Relaxed structures: Fm-3m KCl(100) on R-3m Ca2AsI(0001)

5 cells of KCl(100) on 6 of Ca2AsI(0001), with [011] along [11-20]; the film is strained by +3.0% and −0.9% in the plane and +0.0% along its normal. The learned potential PET-MAD placed the film on the substrate, for up to three pairs of terminations. DFT then relaxed up to 6 Å on each side of the interface, with the rest of the substrate held and the rest of the film rigid, and the same atoms of each slab alone.

The interface (18 As, 36 Ca, 30 Cl, 18 I and 30 K atoms), relaxed in r2SCAN+rVV10:
132
Lattice="-2.186 3.7862 0 -19.6738 -11.3587 0 0 0 56" pbc="T T F"
I -15.43 -6.387 7.619
I -8.872 -2.601 7.619
I -2.314 1.185 7.619
Ca -15.453 -3.876 9.632
Ca -8.895 -0.089 9.632
Ca -2.337 3.697 9.632
Ca -17.372 -7.511 9.824
Ca -10.815 -3.725 9.824
Ca -4.257 0.061 9.824
As -19.676 -8.838 11.052
As -13.118 -5.052 11.052
As -6.56 -1.265 11.052
As -17.492 -5.055 11.311
As -10.934 -1.269 11.311
As -4.376 2.517 11.311
Ca -19.732 -6.346 12.577
Ca -13.174 -2.56 12.577
Ca -6.616 1.226 12.577
Ca -15.251 -6.284 12.659
Ca -8.693 -2.498 12.659
Ca -2.135 1.288 12.659
I -17.488 -7.572 14.869
I -13.116 -7.572 14.869
I -10.93 -3.786 14.869
I -6.558 -3.786 14.869
I -4.372 0 14.869
I 0 0 14.869
Ca -19.674 -8.835 17.128
Ca -15.302 -8.835 17.128
Ca -13.116 -5.048 17.128
Ca -8.744 -5.048 17.128
Ca -6.558 -1.262 17.128
Ca -2.186 -1.262 17.128
As -17.488 -10.097 18.571
As -15.302 -6.31 18.571
As -10.93 -6.31 18.571
As -8.744 -2.524 18.571
As -4.372 -2.524 18.571
As -2.186 1.262 18.571
Ca -17.488 -7.572 20.014
Ca -13.116 -7.572 20.014
Ca -10.93 -3.786 20.014
Ca -6.558 -3.786 20.014
Ca -4.372 0 20.014
Ca 0 0 20.014
I -19.674 -8.835 22.273
I -15.302 -8.835 22.273
I -13.116 -5.048 22.273
I -8.744 -5.048 22.273
I -6.558 -1.262 22.273
I -2.186 -1.262 22.273
Ca -15.35 -6.332 24.491
Ca -8.782 -2.539 24.485
Ca -2.231 1.243 24.491
Ca -17.428 -10.055 24.577
Ca -10.87 -6.268 24.561
Ca -4.312 -2.48 24.569
As -19.663 -11.345 25.835
As -13.104 -7.559 25.822
As -6.542 -3.769 25.829
As -17.485 -7.563 26.103
As -10.918 -3.771 26.084
As -4.369 0.012 26.093
Ca -19.782 -8.889 27.302
Ca -13.21 -5.096 27.281
Ca -6.664 -1.315 27.302
Ca -15.148 -8.737 27.508
Ca -8.587 -4.948 27.489
Ca -2.038 -1.166 27.499
I -15.122 -6.196 29.465
I -8.609 -2.433 29.498
I -2.036 1.362 29.503
Cl -16.029 -9.209 32.722
Cl -4.194 -2.386 32.704
K -19.084 -8.451 32.819
Cl -12.044 -6.908 32.772
Cl -8.154 -4.671 32.848
K -11.183 -3.892 32.838
K -7.274 -1.64 32.822
K -3.304 0.653 32.837
K -15.126 -6.161 32.898
Cl -0.243 -0.102 32.858
K -16.004 -9.195 35.885
Cl -19.048 -8.427 35.907
K -12.051 -6.913 35.905
Cl -15.124 -6.161 35.936
K -8.125 -4.645 35.919
Cl -11.19 -3.89 35.919
K -4.19 -2.374 35.879
Cl -7.241 -1.612 35.906
K -0.253 -0.101 35.924
Cl -3.324 0.651 35.915
Cl -15.994 -9.184 39.022
K -19.054 -8.427 39.022
Cl -12.059 -6.912 39.022
K -15.12 -6.155 39.022
Cl -8.124 -4.641 39.022
K -11.185 -3.884 39.022
Cl -4.19 -2.369 39.022
K -7.25 -1.612 39.022
Cl -0.255 -0.097 39.022
K -3.315 0.66 39.022
K -15.994 -9.184 42.142
Cl -19.054 -8.427 42.142
K -12.059 -6.912 42.142
Cl -15.12 -6.155 42.142
K -8.124 -4.641 42.142
Cl -11.185 -3.884 42.142
K -4.19 -2.369 42.142
Cl -7.25 -1.612 42.142
K -0.255 -0.097 42.142
Cl -3.315 0.66 42.142
Cl -15.998 -9.187 45.263
K -19.042 -8.42 45.265
Cl -12.064 -6.915 45.263
K -15.107 -6.148 45.265
Cl -8.129 -4.643 45.263
K -11.172 -3.876 45.265
Cl -4.194 -2.372 45.263
K -7.238 -1.604 45.265
Cl -0.259 -0.1 45.263
K -3.303 0.667 45.265
K -15.992 -9.185 48.361
Cl -19.053 -8.431 48.38
K -12.057 -6.914 48.361
Cl -15.119 -6.159 48.38
K -8.122 -4.642 48.361
Cl -11.184 -3.887 48.38
K -4.188 -2.37 48.361
Cl -7.249 -1.615 48.38
K -0.253 -0.098 48.361
Cl -3.314 0.656 48.38

The strained slab of Fm-3m KCl(100) alone (30 Cl and 30 K atoms), relaxed in r2SCAN+rVV10:
60
Lattice="-2.186 3.7862 0 -19.6738 -11.3587 0 0 0 28.8" pbc="T T F"
Cl -15.989 -9.179 6.611
K -19.049 -8.421 6.631
Cl -12.056 -6.909 6.613
K -15.114 -6.149 6.644
Cl -8.118 -4.639 6.604
K -11.178 -3.883 6.636
Cl -4.187 -2.37 6.608
K -7.242 -1.612 6.634
Cl -0.253 -0.096 6.605
K -3.312 0.662 6.641
K -15.985 -9.182 9.712
Cl -19.048 -8.422 9.718
K -12.046 -6.908 9.721
Cl -15.112 -6.151 9.72
K -8.117 -4.631 9.719
Cl -11.178 -3.878 9.722
K -4.18 -2.362 9.717
Cl -7.244 -1.605 9.718
K -0.243 -0.089 9.716
Cl -3.311 0.664 9.721
Cl -15.99 -9.176 12.837
K -19.05 -8.418 12.837
Cl -12.055 -6.904 12.837
K -15.115 -6.147 12.837
Cl -8.12 -4.632 12.837
K -11.18 -3.875 12.837
Cl -4.185 -2.361 12.837
K -7.246 -1.603 12.837
Cl -0.25 -0.089 12.837
K -3.311 0.669 12.837
K -15.99 -9.176 15.957
Cl -19.05 -8.418 15.957
K -12.055 -6.904 15.957
Cl -15.115 -6.147 15.957
K -8.12 -4.632 15.957
Cl -11.18 -3.875 15.957
K -4.185 -2.361 15.957
Cl -7.246 -1.603 15.957
K -0.25 -0.089 15.957
Cl -3.311 0.669 15.957
Cl -15.994 -9.178 19.078
K -19.037 -8.411 19.08
Cl -12.059 -6.907 19.078
K -15.103 -6.139 19.08
Cl -8.124 -4.635 19.078
K -11.168 -3.868 19.08
Cl -4.189 -2.363 19.078
K -7.233 -1.596 19.08
Cl -0.255 -0.091 19.078
K -3.298 0.676 19.08
K -15.987 -9.177 22.177
Cl -19.049 -8.422 22.196
K -12.053 -6.905 22.177
Cl -15.114 -6.15 22.196
K -8.118 -4.633 22.177
Cl -11.179 -3.879 22.196
K -4.183 -2.362 22.177
Cl -7.245 -1.607 22.196
K -0.248 -0.09 22.177
Cl -3.31 0.665 22.196
